Relaxed surfaces of Sc2GaTe (Cmcm)

Miller indices refer to the conventional cell with roughly a = 4.0 Å, b = 21.8 Å, c = 3.9 Å. A slab's termination, or an adsorbate's site, needn't be the most stable one. Unless it was free, the lattice is the bulk crystal's, which may come from another functional.

A (010) slab (2 Ga, 4 Sc and 2 Te atoms), relaxed in PBEsol:
8
Lattice="3.9082 0 0 0 4.0508 0 0 0 23.4106" pbc="T T F"
Te 0.977 0 7.361
Sc 2.931 2.025 8.166
Sc 0.977 0 10.344
Ga 2.931 2.025 10.87
Ga 0.977 2.025 12.541
Sc 2.931 0 13.067
Sc 0.977 2.025 15.244
Te 2.931 0 16.05
